Relaxed point defects in CdMg2Se3 (Cmc21)

Each is one defect in a periodic cell, named by the atoms that it adds and removes. Nearby atoms may have rearranged, and its site needn't be the most stable one. Unless it was free, the lattice is the bulk crystal's, which may come from another functional.

One Se vacancy (Cd8Mg16Se23, charge +2), relaxed in r2SCAN+rVV10:
47
Lattice="0 -7.3433 6.8845 0 -7.3433 -6.8845 12.7155 0 0" pbc="T T T"
Se 4.188 -8.55 -4.366
Se 8.529 -8.549 -4.365
Se 2.23 -4.814 -4.36
Se 10.486 -4.815 -4.36
Se 0.001 -8.656 -4.176
Cd 0.001 -6.082 -4.22
Se 6.359 -4.958 -4.236
Cd 6.359 -9.783 -3.473
Mg 4.245 -6.159 -3.509
Mg 8.47 -6.159 -3.508
Mg 2.176 -9.774 -3.447
Mg 10.541 -9.774 -3.448
Se 4.236 -13.498 -0.906
Se 8.48 -13.498 -0.907
Se 2.225 -9.817 -0.891
Se 10.49 -9.817 -0.892
Se 4.161 -6.217 -0.94
Se 8.554 -6.218 -0.939
Se 2.169 -2.438 -0.884
Se 10.547 -2.437 -0.886
Se 6.358 -9.717 -0.825
Se 6.359 -2.442 -0.79
Se 0 -13.375 -0.698
Mg 2.234 -12.239 -0.056
Mg 10.481 -12.239 -0.055
Cd 6.358 -4.989 -0.082
Cd 6.358 -12.213 0.009
Mg 4.266 -8.575 0.049
Mg 8.449 -8.575 0.05
Cd 0 -1.261 0.049
Mg 4.27 -1.186 -0.037
Mg 8.446 -1.185 -0.036
Cd 0 -9.18 0.204
Mg 2.656 -4.616 0.199
Mg 10.058 -4.614 0.198
Se 4.196 -8.527 2.58
Se 8.519 -8.526 2.581
Se 6.357 -4.95 2.574
Se 2.172 -4.868 2.628
Se 10.544 -4.868 2.627
Se 0.001 -8.616 2.724
Mg 2.17 -9.775 3.446
Cd 6.358 -9.789 3.449
Mg 10.546 -9.775 3.444
Mg 4.275 -6.135 3.441
Mg 8.439 -6.134 3.441
Cd 0 -6.089 3.51

One Se vacancy (Cd8Mg16Se23, charge -2), relaxed in r2SCAN+rVV10:
47
Lattice="0 -7.3433 6.8845 0 -7.3433 -6.8845 12.7155 0 0" pbc="T T T"
Se 2.344 -4.799 -4.487
Se 4.179 -8.565 -4.352
Se 8.549 -8.572 -4.33
Se 6.431 -4.991 -4.266
Se 10.695 -4.96 -4.231
Se 12.696 -8.398 -4.146
Mg 2.017 -9.783 -3.495
Mg 4.241 -6.127 -3.509
Mg 8.59 -6.146 -3.465
Cd 6.364 -9.786 -3.448
Mg 10.664 -9.777 -3.417
Cd 0.299 -5.76 -2.657
Se 4.148 -13.469 -1.002
Se 10.497 -9.919 -0.876
Se 1.928 -9.654 -0.929
Se 4.142 -6.172 -0.931
Se 8.499 -6.19 -0.891
Se 2.203 -2.471 -0.88
Se 8.582 -13.594 -0.849
Se 0.029 -13.422 -0.806
Se 6.308 -9.755 -0.78
Se 10.633 -2.709 -0.791
Se 6.366 -2.388 -0.831
Mg 1.865 -5.002 -0.371
Cd 6.361 -12.323 -0.059
Mg 2.117 -12.07 -0.113
Mg 4.083 -8.615 -0.096
Mg 8.511 -8.612 -0.021
Mg 10.794 -5.286 0.005
Cd 6.319 -4.936 -0.045
Mg 8.58 -1.359 -0.012
Mg 4.226 -1.185 -0.04
Mg 10.632 -12.266 0.08
Cd 12.163 -7.772 0.065
Cd 0.013 -1.247 0.097
Se 2.062 -4.855 2.336
Se 4.204 -8.512 2.497
Se 8.605 -8.566 2.579
Se 6.37 -4.984 2.636
Se 10.551 -4.845 2.573
Se 0.031 -8.71 2.698
Mg 4.133 -6.08 3.291
Mg 2.175 -9.83 3.421
Cd 6.373 -9.775 3.369
Cd 12.699 -6.19 3.428
Mg 10.66 -9.899 3.506
Mg 8.536 -6.143 3.454

One Se vacancy (Cd8Mg16Se23, charge -1, atomic moments summing to 0.4 μB), relaxed in r2SCAN+rVV10:
47
Lattice="0 -7.3433 6.8845 0 -7.3433 -6.8845 12.7155 0 0" pbc="T T T"
Se 4.161 -8.562 -4.358
Se 8.55 -8.564 -4.342
Se 6.407 -4.991 -4.273
Se 2.198 -4.849 -4.347
Se 10.712 -4.952 -4.189
Se 12.701 -8.464 -4.135
Mg 2.056 -9.803 -3.463
Cd 6.357 -9.78 -3.471
Mg 4.228 -6.126 -3.511
Mg 8.57 -6.138 -3.474
Mg 10.627 -9.8 -3.423
Cd 0.21 -6.021 -2.698
Se 4.112 -13.469 -0.946
Se 8.613 -13.547 -0.853
Se 10.561 -9.835 -0.859
Se 1.956 -9.668 -0.886
Se 4.17 -6.175 -0.929
Se 8.516 -6.201 -0.893
Se 2.134 -2.496 -0.917
Se 0.017 -13.404 -0.788
Se 6.316 -9.768 -0.799
Se 10.641 -2.664 -0.838
Se 6.36 -2.38 -0.817
Mg 1.967 -4.996 -0.286
Cd 12.427 -7.842 -0.153
Cd 6.362 -12.336 -0.068
Mg 4.128 -8.606 -0.072
Mg 2.09 -12.097 -0.012
Mg 8.491 -8.621 -0.018
Mg 10.738 -5.192 -0.04
Cd 6.345 -4.921 -0.019
Mg 8.576 -1.319 -0.029
Mg 4.186 -1.217 -0.05
Mg 10.647 -12.215 0.11
Cd -0.001 -1.222 0.094
Se 2.093 -4.856 2.367
Se 4.19 -8.527 2.516
Se 10.567 -4.861 2.529
Se 0.002 -8.614 2.556
Se 8.578 -8.568 2.574
Se 6.367 -4.99 2.653
Mg 4.146 -6.099 3.345
Mg 2.113 -9.787 3.377
Cd 6.362 -9.79 3.391
Mg 8.541 -6.145 3.444
Mg 10.661 -9.85 3.452
Cd 0.002 -6.145 3.456

One Mg vacancy (Cd8Mg15Se24, charge -2), relaxed in r2SCAN+rVV10:
47
Lattice="0 -7.3433 6.8845 0 -7.3433 -6.8845 12.7155 0 0" pbc="T T T"
Se 2.187 -4.846 -4.439
Se 4.175 -8.531 -4.342
Se 8.528 -8.544 -4.328
Se 10.548 -4.876 -4.327
Se 12.711 -8.626 -4.247
Se 6.354 -4.973 -4.237
Cd 0.122 -6.055 -3.479
Mg 4.135 -6.089 -3.484
Mg 8.496 -6.121 -3.461
Mg 2.127 -9.801 -3.384
Cd 6.321 -9.766 -3.428
Mg 10.6 -9.796 -3.435
Se 8.542 -13.483 -0.865
Se 4.077 -13.449 -0.859
Se 2.188 -9.954 -0.876
Se 10.548 -9.824 -0.869
Se 4.178 -6.169 -0.895
Se 8.529 -6.157 -0.879
Se 2.162 -2.474 -0.891
Se 10.543 -2.485 -0.891
Se 6.354 -9.735 -0.768
Se 12.699 -6.067 -0.796
Se 6.344 -2.384 -0.792
Se 0.133 -13.308 -0.731
Cd 6.247 -12.332 -0.055
Cd 0.132 -8.637 -0.059
Cd 0.003 -1.108 -0.05
Mg 4.195 -1.127 -0.052
Mg 10.673 -12.274 -0.037
Mg 4.128 -8.611 -0.05
Mg 8.496 -8.578 -0.006
Mg 2.123 -4.88 -0.028
Cd 6.329 -4.92 -0.002
Mg 10.591 -4.888 -0.002
Mg 8.494 -1.214 -0.026
Se 4.16 -8.517 2.543
Se 2.17 -4.856 2.527
Se 0.002 -8.609 2.634
Se 8.527 -8.533 2.57
Se 10.544 -4.865 2.565
Se 6.346 -4.967 2.661
Mg 2.122 -9.879 3.41
Cd 6.312 -9.779 3.416
Mg 10.606 -9.807 3.414
Mg 4.185 -6.129 3.52
Mg 8.495 -6.118 3.454
Cd 0.025 -6.105 3.569

One interstitial Se atom (Cd8Mg16Se25, charge -2), loosely relaxed in r2SCAN+rVV10:
49
Lattice="0 -7.3433 6.8845 0 -7.3433 -6.8845 12.7155 0 0" pbc="T T T"
Se 8.49 -8.348 -4.452
Se 2.308 -4.982 -4.412
Se 0.077 -8.455 -4.325
Se 6.22 -5.101 -4.337
Se 4.208 -8.731 -4.23
Mg 2.036 -9.87 -3.462
Cd 6.538 -9.842 -3.45
Mg 8.467 -5.962 -3.545
Cd 12.711 -5.911 -3.525
Mg 10.592 -9.335 -3.379
Mg 4.211 -6.34 -3.417
Se 8.578 -13.554 -1.025
Se 8.476 -6.136 -1.017
Se 10.536 -2.61 -1.027
Se 4.205 -13.556 -0.905
Se 12.707 -13.463 -0.911
Se 2.137 -9.862 -0.901
Se 10.562 -9.815 -0.895
Se 4.18 -6.248 -0.856
Se 0.052 -6.047 -0.9
Se 6.49 -9.717 -0.788
Se 2.236 -2.55 -0.768
Se 6.298 -2.464 -0.644
Mg 2.119 -12.284 -0.098
Cd 6.428 -12.275 -0.119
Mg 10.591 -12.241 -0.144
Mg 4.254 -8.696 -0.05
Mg 8.544 -1.28 -0.15
Cd 12.633 -1.321 -0.117
Mg 2.138 -4.967 0.029
Cd 6.365 -5.013 0.048
Mg 4.22 -1.231 0.11
Cd 12.691 -8.562 0.204
Mg 8.627 -8.475 0.248
Mg 10.572 -5.029 0.167
Se 10.535 -7.283 1.625
Se 10.528 -12.079 2.43
Se 4.147 -8.571 2.513
Se 2.126 -4.952 2.586
Se 6.438 -5.052 2.694
Se 10.507 -4.279 2.662
Se 8.074 -8.818 2.792
Se 0.331 -8.89 2.855
Mg 10.548 -9.55 3.217
Mg 8.74 -6.231 3.216
Cd 12.484 -6.153 3.254
Mg 4.236 -6.187 3.409
Mg 2.365 -10.026 3.566
Cd 6.035 -10.048 3.616

Se in place of one Mg atom (Cd8Mg15Se25, charge -2), relaxed in r2SCAN+rVV10:
48
Lattice="0 -7.3433 6.8845 0 -7.3433 -6.8845 12.7155 0 0" pbc="T T T"
Se 2.263 -4.856 -4.453
Se 0.109 -8.61 -4.256
Se 4.317 -8.476 -4.324
Se 8.657 -8.491 -4.308
Se 6.366 -4.862 -4.158
Se 10.548 -4.799 -4.239
Cd 0.156 -6.028 -3.544
Cd 6.458 -9.755 -3.419
Mg 10.701 -9.783 -3.443
Mg 2.261 -9.736 -3.393
Mg 4.206 -6.056 -3.417
Mg 8.503 -6.093 -3.416
Se 0.647 -13.6 -0.865
Se 3.825 -13.517 -0.9
Se 2.304 -9.95 -0.887
Se 10.534 -9.717 -0.86
Se 4.342 -6.153 -0.857
Se 2.469 -2.611 -0.94
Se 0.099 -6.15 -0.837
Se 8.545 -6.114 -0.846
Se 10.728 -2.657 -0.813
Se 7.922 -13.372 -0.733
Se 6.405 -9.675 -0.739
Se 6.608 -2.28 -0.691
Cd 0.205 -8.712 -0.055
Mg 2.24 -4.966 -0.072
Mg 4.21 -8.557 -0.026
Mg 10.694 -5.028 0.023
Cd 0.284 -1.422 -0.045
Mg 4.388 -1.137 -0.029
Mg 8.872 -1.005 -0.015
Cd 5.736 -12.123 0.112
Mg 8.507 -8.468 0.09
Cd 6.42 -4.791 0.103
Mg 9.958 -11.963 0.179
Se 2.385 -4.766 2.458
Se 0.113 -8.66 2.618
Se 4.274 -8.479 2.562
Se 10.756 -4.853 2.572
Se 8.644 -8.449 2.668
Se 6.561 -4.961 2.742
Mg 2.256 -9.881 3.386
Cd 0.312 -6.122 3.39
Cd 6.426 -9.682 3.549
Mg 10.696 -9.739 3.53
Mg 4.347 -6.083 3.504
Mg 8.79 -6.07 3.719
Se 10.895 -6.535 5.857

Se in place of one Mg atom (Cd8Mg15Se25, charge +1, atomic moments summing to 0.6 μB), relaxed in r2SCAN+rVV10:
48
Lattice="0 -7.3433 6.8845 0 -7.3433 -6.8845 12.7155 0 0" pbc="T T T"
Se 4.192 -8.546 -4.3
Se 8.526 -8.526 -4.316
Se 2.184 -4.875 -4.309
Se 10.536 -4.857 -4.287
Se 12.702 -8.617 -4.206
Se 6.366 -4.965 -4.194
Mg 2.127 -9.797 -3.522
Cd 6.376 -9.795 -3.457
Mg 10.561 -9.795 -3.459
Cd 0.012 -6.081 -3.442
Mg 4.23 -6.142 -3.446
Mg 8.497 -6.138 -3.422
Se 4.332 -13.545 -0.898
Se 8.574 -13.512 -0.89
Se 10.508 -9.822 -0.894
Se 2.115 -9.712 -0.902
Se 4.172 -6.19 -0.879
Se 8.53 -6.148 -0.87
Se 2.181 -2.502 -0.878
Se 10.536 -2.458 -0.874
Se 12.622 -13.45 -0.835
Se 6.361 -9.744 -0.799
Se 12.711 -6.042 -0.781
Se 6.352 -2.38 -0.778
Se 2.11 -12.22 -0.483
Mg 4.287 -8.564 0.046
Mg 8.473 -8.543 -0.001
Mg 2.147 -4.91 0.006
Cd 6.348 -4.92 -0.016
Mg 10.564 -4.868 -0.018
Mg 4.215 -1.28 0.044
Mg 8.484 -1.216 0.017
Cd 6.479 -12.22 0.068
Mg 10.521 -12.171 0.064
Cd 12.57 -8.521 0.071
Cd 0.014 -1.339 0.052
Se 10.52 -4.846 2.545
Se 4.183 -8.559 2.58
Se 8.531 -8.534 2.557
Se 6.366 -4.969 2.64
Se 2.18 -4.875 2.578
Se 12.711 -8.651 2.689
Cd 12.682 -6.102 3.334
Mg 2.141 -9.82 3.438
Mg 4.246 -6.146 3.383
Mg 8.493 -6.134 3.426
Cd 6.374 -9.776 3.456
Mg 10.556 -9.796 3.455

Se in place of one Mg atom (Cd8Mg15Se25, charge -1, atomic moments summing to 0.6 μB), loosely relaxed in r2SCAN+rVV10:
48
Lattice="0 -7.3433 6.8845 0 -7.3433 -6.8845 12.7155 0 0" pbc="T T T"
Se 2.24 -4.806 -4.37
Se 4.24 -8.464 -4.329
Se 8.587 -8.509 -4.27
Se 6.405 -4.916 -4.169
Se 10.577 -4.803 -4.174
Se 0.033 -8.591 -4.122
Mg 4.206 -6.048 -3.453
Mg 2.211 -9.758 -3.436
Mg 10.622 -9.806 -3.386
Cd 6.377 -9.739 -3.426
Mg 8.526 -6.106 -3.376
Cd 0.157 -6 -3.437
Se 4.224 -13.495 -0.974
Se 1.475 -13.059 -0.934
Se 2.2 -9.986 -0.91
Se 4.224 -6.208 -0.892
Se 2.125 -2.401 -0.894
Se 8.396 -13.485 -0.79
Se 10.538 -9.814 -0.813
Se 6.376 -9.702 -0.76
Se 8.529 -6.179 -0.818
Se 0.034 -6.104 -0.764
Se 10.439 -2.614 -0.812
Se 6.321 -2.389 -0.743
Mg 2.185 -4.853 -0.173
Cd 0.126 -8.671 -0.028
Mg 4.168 -8.634 -0.02
Cd 6.349 -4.922 0.034
Mg 4.19 -1.159 -0.011
Cd 6.235 -12.211 0.064
Mg 8.496 -8.554 0.076
Mg 10.608 -4.986 0.065
Mg 8.464 -1.224 0.05
Mg 10.365 -12.141 0.2
Cd 12.616 -1.41 0.156
Se 2.408 -4.723 2.353
Se 4.205 -8.505 2.546
Se 0.055 -8.583 2.642
Se 8.577 -8.489 2.643
Se 10.717 -4.859 2.618
Se 6.512 -4.926 2.681
Mg 2.16 -9.819 3.418
Mg 4.333 -6.086 3.373
Cd 0.351 -6.045 3.372
Cd 6.366 -9.722 3.481
Mg 10.647 -9.716 3.53
Mg 8.65 -6.08 3.535
Se 11.818 -6.494 5.929

Mg in place of one Se atom (Cd8Mg17Se23, charge +2), relaxed in r2SCAN+rVV10:
48
Lattice="0 -7.3433 6.8845 0 -7.3433 -6.8845 12.7155 0 0" pbc="T T T"
Cd 0.195 -6.01 -4.506
Se 4.199 -8.538 -4.306
Se 6.262 -4.867 -4.263
Se 2.362 -4.719 -4.332
Se 8.668 -8.493 -4.216
Se 10.545 -4.919 -4.18
Se 12.604 -8.591 -4.06
Mg 10.513 -10.122 -3.465
Mg 8.292 -6.041 -3.521
Cd 6.397 -9.752 -3.418
Mg 4.251 -6.162 -3.403
Mg 2.154 -9.693 -3.289
Mg 10.83 -7.358 -2.276
Se 4.161 -13.455 -0.892
Se 10.617 -9.709 -0.904
Se 8.707 -6.232 -0.946
Se 8.598 -13.522 -0.813
Se 6.328 -9.733 -0.775
Se 2.004 -9.555 -0.761
Se 4.251 -6.141 -0.834
Se 10.623 -2.661 -0.778
Se 2.164 -2.473 -0.833
Se 6.422 -2.349 -0.717
Se 0.047 -13.356 -0.549
Cd 6.366 -12.28 -0.046
Mg 10.553 -12.135 0.042
Mg 2.247 -11.991 -0.036
Mg 8.463 -8.643 0.049
Cd 0.012 -7.683 -0.04
Cd 6.434 -4.876 0.011
Mg 4.243 -1.171 0.011
Mg 4.206 -8.56 0.06
Mg 10.855 -5.115 0.061
Mg 8.605 -1.259 0.062
Cd 12.698 -1.298 0.063
Mg 2.368 -4.786 0.159
Se 0.025 -8.594 2.597
Se 8.589 -8.623 2.604
Se 4.219 -8.452 2.619
Se 10.639 -5.102 2.599
Se 6.478 -4.938 2.655
Se 2.155 -4.777 2.685
Mg 4.29 -6.043 3.44
Mg 10.677 -9.777 3.532
Mg 2.152 -9.675 3.468
Cd 6.359 -9.71 3.511
Mg 8.514 -6.24 3.5
Cd 0.12 -6.201 3.635

Mg in place of one Se atom (Cd8Mg17Se23, charge +4), relaxed in r2SCAN+rVV10:
48
Lattice="0 -7.3433 6.8845 0 -7.3433 -6.8845 12.7155 0 0" pbc="T T T"
Mg 12.698 -6.08 -5.146
Se 10.671 -4.831 -4.372
Se 4.269 -8.504 -4.321
Se 8.63 -8.426 -4.299
Se 6.293 -4.78 -4.335
Se 0.001 -8.385 -4.17
Mg 8.395 -5.975 -3.689
Cd 6.482 -9.776 -3.486
Mg 10.594 -9.807 -3.498
Mg 2.183 -9.569 -3.397
Mg 4.745 -6.345 -3.212
Cd 11.179 -6.805 -2.38
Mg 2.202 -12.235 -1.32
Se 8.725 -6.142 -1.077
Se 4.277 -13.562 -1
Se 2.241 -9.781 -0.86
Se 6.45 -9.667 -0.859
Se 10.663 -9.637 -0.93
Se 8.513 -13.468 -0.824
Se 12.714 -13.408 -0.752
Se 4.272 -6.125 -0.787
Se 10.519 -2.531 -0.8
Se 6.459 -2.356 -0.805
Se 2.279 -2.491 -0.682
Se 0.039 -6.047 -0.43
Mg 10.496 -12.075 -0.228
Cd 6.327 -12.166 -0.112
Cd 6.494 -4.85 -0.071
Cd 12.707 -1.385 -0.11
Mg 4.327 -8.583 -0.039
Mg 8.537 -8.506 -0.026
Mg 4.378 -1.188 0.033
Mg 8.532 -1.165 0.04
Mg 2.253 -4.894 0.128
Cd 0.142 -8.65 0.177
Mg 10.557 -4.85 0.223
Se 4.312 -8.503 2.502
Se 8.675 -8.517 2.519
Se 6.545 -4.909 2.549
Se 10.544 -4.872 2.747
Se 0.109 -8.772 2.813
Se 2.243 -4.773 2.787
Cd 0.016 -6.185 3.021
Mg 4.478 -6.109 3.325
Cd 6.498 -9.642 3.463
Mg 8.498 -6.196 3.526
Mg 10.6 -9.782 3.553
Mg 2.349 -9.234 3.788

Mg in place of one Se atom (Cd8Mg17Se23, charge -2), relaxed in r2SCAN+rVV10:
48
Lattice="0 -7.3433 6.8845 0 -7.3433 -6.8845 12.7155 0 0" pbc="T T T"
Se 4.202 -8.481 -4.399
Se 2.174 -4.771 -4.417
Se 10.474 -4.827 -4.258
Se 8.516 -8.495 -4.21
Se 6.307 -4.938 -4.203
Se 0.061 -8.491 -4.137
Mg 2.14 -9.946 -3.811
Mg 4.114 -6.072 -3.462
Cd 6.306 -9.735 -3.376
Mg 8.458 -6.075 -3.369
Mg 10.665 -9.665 -3.304
Cd 12.662 -5.293 -2.557
Cd 1.245 -7.8 -1.484
Se 2.69 -10.184 -1.324
Se 4.21 -13.614 -0.946
Se 4.084 -6.135 -0.887
Se 8.539 -13.447 -0.8
Se 8.569 -6.076 -0.805
Se 2.151 -2.606 -0.79
Se 6.394 -2.388 -0.808
Se 12.69 -13.372 -0.705
Se 6.468 -9.693 -0.714
Se 10.705 -9.677 -0.722
Se 10.478 -2.491 -0.693
Mg 1.552 -5.235 -0.245
Mg 4.229 -8.585 -0.08
Mg 4.223 -1.304 -0.054
Mg 2.185 -12.274 -0.038
Cd 6.296 -12.256 0.01
Mg 8.587 -8.489 0.041
Cd 6.304 -4.94 -0.032
Mg 10.592 -12.112 0.082
Mg 10.87 -5.001 0.055
Cd -0.001 -1.244 0.063
Mg 8.466 -1.17 0.112
Mg 12.115 -7.73 0.561
Se 2.007 -5.035 2.336
Se 4.138 -8.508 2.51
Se 8.536 -8.447 2.63
Se 6.283 -4.915 2.666
Se 10.455 -4.711 2.711
Se 12.642 -8.675 2.902
Cd 6.328 -9.72 3.401
Mg 4.112 -6.079 3.372
Mg 2.139 -9.81 3.505
Cd 12.576 -6.08 3.542
Mg 8.44 -6.032 3.515
Mg 10.489 -9.828 3.627

Mg in place of one Se atom (Cd8Mg17Se23, charge +3, atomic moments summing to 0.3 μB), relaxed in r2SCAN+rVV10:
48
Lattice="0 -7.3433 6.8845 0 -7.3433 -6.8845 12.7155 0 0" pbc="T T T"
Cd 0.203 -5.998 -4.487
Se 4.224 -8.529 -4.324
Se 6.229 -4.819 -4.276
Se 2.367 -4.721 -4.332
Se 8.689 -8.479 -4.204
Se 10.538 -4.937 -4.16
Se 12.618 -8.584 -4.03
Mg 10.548 -10.147 -3.56
Mg 8.241 -6.013 -3.58
Cd 6.401 -9.751 -3.422
Mg 4.258 -6.162 -3.416
Mg 2.185 -9.689 -3.331
Mg 10.69 -7.388 -2.408
Se 10.531 -9.757 -0.953
Se 8.667 -6.253 -0.991
Se 4.203 -13.438 -0.906
Se 4.281 -6.135 -0.854
Se 8.575 -13.487 -0.81
Se 6.324 -9.701 -0.791
Se 2.111 -9.618 -0.798
Se 10.612 -2.561 -0.752
Se 2.188 -2.407 -0.825
Se 6.435 -2.337 -0.718
Se 0.054 -13.335 -0.564
Cd 6.364 -12.225 -0.044
Mg 2.282 -12.044 -0.029
Cd 6.436 -4.857 -0.004
Mg 4.281 -1.125 -0.002
Mg 10.548 -12.179 0.063
Mg 8.424 -8.628 0.081
Mg 4.243 -8.52 0.09
Cd 12.652 -8.371 0.066
Mg 10.562 -4.944 0.088
Cd 0.015 -1.258 0.095
Mg 8.574 -1.198 0.07
Mg 2.598 -4.635 0.219
Se 8.588 -8.614 2.612
Se 4.217 -8.426 2.628
Se 10.653 -5.153 2.585
Se 6.501 -4.921 2.633
Se 0.013 -8.638 2.704
Se 2.182 -4.771 2.689
Mg 4.324 -6.024 3.442
Mg 2.195 -9.694 3.486
Cd 6.352 -9.679 3.52
Mg 8.503 -6.238 3.514
Mg 10.625 -9.804 3.566
Cd 0.159 -6.19 3.621

Mg in place of one Se atom (Cd8Mg17Se23, charge +1, atomic moments summing to 0.4 μB), loosely relaxed in r2SCAN+rVV10:
48
Lattice="0 -7.3433 6.8845 0 -7.3433 -6.8845 12.7155 0 0" pbc="T T T"
Se 4.198 -8.517 -4.285
Se 8.638 -8.504 -4.268
Cd 0.058 -5.978 -4.334
Se 2.294 -4.752 -4.313
Se 10.451 -4.798 -4.336
Se 6.29 -4.906 -4.239
Se 12.619 -8.616 -4.113
Mg 10.498 -10.106 -3.515
Mg 8.363 -6.063 -3.495
Cd 6.393 -9.746 -3.416
Mg 4.234 -6.14 -3.375
Mg 2.159 -9.667 -3.253
Mg 11.013 -7.461 -2.06
Se 10.572 -9.776 -0.954
Se 8.563 -13.55 -0.883
Se 8.688 -6.231 -0.926
Se 4.14 -13.49 -0.836
Se 6.306 -9.755 -0.766
Se 4.249 -6.126 -0.814
Se 2.177 -2.566 -0.805
Se 10.631 -2.63 -0.845
Se 1.996 -9.553 -0.732
Se 6.409 -2.371 -0.722
Se 0.033 -13.374 -0.556
Mg 10.89 -5.088 -0.052
Cd 6.359 -12.305 -0.025
Mg 10.523 -12.166 -0.047
Mg 2.201 -12.006 -0.025
Mg 8.461 -8.667 0.014
Cd 0.424 -7.289 0.049
Cd 6.443 -4.91 0.007
Cd 0.025 -1.308 0.026
Mg 8.595 -1.27 0.022
Mg 4.222 -1.227 0.033
Mg 4.196 -8.542 0.062
Mg 2.204 -4.942 0.212
Se 10.662 -5.086 2.513
Se 0.042 -8.562 2.589
Se 8.551 -8.594 2.571
Se 4.202 -8.474 2.636
Se 6.451 -4.933 2.665
Se 2.213 -4.739 2.779
Mg 8.528 -6.203 3.427
Mg 2.123 -9.7 3.497
Cd 6.354 -9.736 3.506
Mg 10.669 -9.72 3.458
Mg 4.294 -6.068 3.493
Cd 0.142 -6.167 3.632

Mg in place of one Se atom (Cd8Mg17Se23, charge -1, atomic moments summing to 0.3 μB), relaxed in r2SCAN+rVV10:
48
Lattice="0 -7.3433 6.8845 0 -7.3433 -6.8845 12.7155 0 0" pbc="T T T"
Se 4.197 -8.507 -4.387
Se 2.065 -4.842 -4.274
Se 8.539 -8.497 -4.231
Se 6.303 -4.942 -4.235
Se 10.476 -4.804 -4.224
Se 0.107 -8.491 -4.076
Mg 2.164 -9.99 -3.781
Mg 4.135 -6.088 -3.483
Cd 6.329 -9.74 -3.409
Mg 10.684 -9.689 -3.364
Mg 8.448 -6.077 -3.388
Cd 12.549 -5.238 -2.406
Cd 1.237 -7.852 -1.435
Se 2.662 -10.194 -1.268
Se 4.169 -13.598 -0.917
Se 4.135 -6.169 -0.907
Se 8.544 -13.418 -0.844
Se 6.465 -9.712 -0.752
Se 10.671 -9.706 -0.766
Se 8.563 -6.087 -0.822
Se 2.15 -2.565 -0.802
Se 6.4 -2.385 -0.818
Se 12.682 -13.353 -0.673
Se 10.494 -2.392 -0.71
Mg 1.766 -5.154 -0.276
Mg 4.262 -8.615 -0.072
Cd 6.294 -12.263 -0.024
Mg 8.557 -8.508 0.015
Cd 6.324 -4.917 -0.009
Mg 10.762 -4.878 -0.034
Mg 4.237 -1.294 -0.045
Mg 2.156 -12.277 0.067
Mg 10.574 -12.119 0.117
Cd 0.027 -1.207 0.119
Mg 8.45 -1.123 0.094
Mg 12.067 -7.877 0.519
Se 2.009 -5.062 2.315
Se 4.136 -8.533 2.51
Se 8.521 -8.441 2.596
Se 10.524 -4.752 2.608
Se 6.275 -4.931 2.667
Se 12.637 -8.641 2.873
Cd 6.333 -9.735 3.395
Mg 4.108 -6.112 3.39
Mg 2.132 -9.807 3.492
Mg 8.464 -6.024 3.463
Mg 10.469 -9.78 3.608
Cd 12.614 -6.071 3.595

Cd in place of one Se atom (Cd9Mg16Se23, charge +4), relaxed in r2SCAN+rVV10:
48
Lattice="0 -7.3433 6.8845 0 -7.3433 -6.8845 12.7155 0 0" pbc="T T T"
Cd 2.078 -7.216 -5.967
Se 4.084 -8.34 -4.404
Se 10.55 -4.736 -4.366
Se 0.056 -8.445 -4.297
Se 8.555 -8.391 -4.311
Se 6.347 -4.828 -4.285
Mg 8.486 -5.967 -3.495
Cd 6.525 -9.76 -3.428
Mg 10.558 -9.702 -3.441
Mg 2.131 -9.587 -3.321
Mg 4.778 -6.3 -3.087
Cd 12.17 -6.204 -3.065
Mg 2.125 -12.098 -1.312
Se 8.544 -13.448 -0.863
Se 10.577 -9.787 -0.905
Se 8.554 -6.194 -0.95
Se 10.334 -2.601 -0.904
Se 4.155 -13.539 -0.788
Se 2.145 -9.678 -0.793
Se 6.289 -9.661 -0.824
Se 6.519 -2.497 -0.796
Se 0.072 -13.456 -0.652
Se 4.157 -6.086 -0.697
Se 2.17 -2.401 -0.667
Se 0.02 -5.978 -0.581
Mg 8.484 -8.57 -0.058
Cd 12.395 -1.426 -0.124
Mg 4.498 -1.34 -0.098
Cd 6.402 -12.164 -0.041
Mg 10.58 -12.169 -0.028
Mg 8.476 -1.127 0.04
Cd 12.643 -8.551 0.089
Mg 4.223 -8.525 0.102
Cd 6.47 -4.99 0.071
Mg 10.486 -4.943 0.108
Mg 2.15 -4.839 0.222
Se 8.545 -8.405 2.489
Se 10.532 -4.758 2.642
Se 12.682 -8.634 2.745
Se 4.235 -8.544 2.654
Se 6.364 -4.885 2.697
Se 2.167 -4.774 2.865
Mg 10.474 -9.715 3.449
Mg 4.328 -6.142 3.443
Cd 12.581 -6.119 3.429
Cd 6.504 -9.689 3.468
Mg 8.492 -6.063 3.479
Mg 2.139 -9.269 3.732

Cd in place of one Se atom (Cd9Mg16Se23, charge -2), relaxed in r2SCAN+rVV10:
48
Lattice="0 -7.3433 6.8845 0 -7.3433 -6.8845 12.7155 0 0" pbc="T T T"
Se 2.162 -4.908 -4.36
Se 10.509 -4.806 -4.432
Se 0.053 -8.567 -4.345
Se 4.201 -8.581 -4.304
Se 8.512 -8.417 -4.216
Se 6.305 -4.91 -4.189
Mg 2.086 -9.851 -3.506
Mg 4.183 -6.157 -3.484
Cd 6.388 -9.775 -3.371
Mg 8.507 -5.987 -3.422
Mg 10.666 -9.499 -3.244
Cd 12.694 -6.04 -3.189
Se 12.675 -13.376 -1.031
Se 2.586 -10.148 -1.007
Se 4.252 -6.23 -0.926
Se 4.171 -13.689 -0.839
Se 8.458 -6.072 -0.829
Se 2.118 -2.772 -0.771
Se 10.455 -2.453 -0.81
Se 8.552 -13.404 -0.748
Se 6.588 -9.754 -0.715
Se 10.92 -9.426 -0.706
Se 6.386 -2.362 -0.74
Cd 12.112 -6.486 -0.625
Mg 10.737 -12.015 -0.108
Cd 12.711 -1.146 -0.136
Mg 2.051 -12.426 -0.029
Cd 6.28 -12.302 0.031
Mg 4.396 -8.642 -0.045
Mg 2.015 -5.34 -0.011
Mg 4.144 -1.414 0.028
Mg 8.7 -8.476 0.063
Cd 6.289 -4.889 0.061
Mg 8.499 -1.12 0.099
Cd 1.2 -8.282 0.363
Mg 10.299 -4.696 0.39
Cd 12.333 -6.153 2.173
Se 4.14 -8.568 2.548
Se 2.054 -4.911 2.54
Se 8.552 -8.447 2.644
Se 6.193 -4.97 2.73
Se 0.045 -8.727 2.93
Se 10.217 -4.552 2.944
Mg 10.584 -9.841 3.49
Cd 6.362 -9.714 3.464
Mg 4.031 -6.163 3.482
Mg 2.151 -9.918 3.565
Mg 8.339 -6.075 3.602
